Relaxed crystal structures

NaMnGe2O6 (C2/c), relaxed in r2SCAN+U+rVV10:
{"group": "C2/c", "cell": {"a": 9.813, "b": 8.656, "c": 5.542, "beta": 103.84}, "sites": [["Na", "4e", 0, 0.307, 0.25], ["Mn", "4e", 0, 0.9124, 0.25], ["Ge", "8f", 0.2914, 0.0943, 0.2419], ["O", "8f", 0.1091, 0.0824, 0.1516], ["O", "8f", 0.3632, 0.2744, 0.3255], ["O", "8f", 0.3642, 0.0241, 0.0019]]}
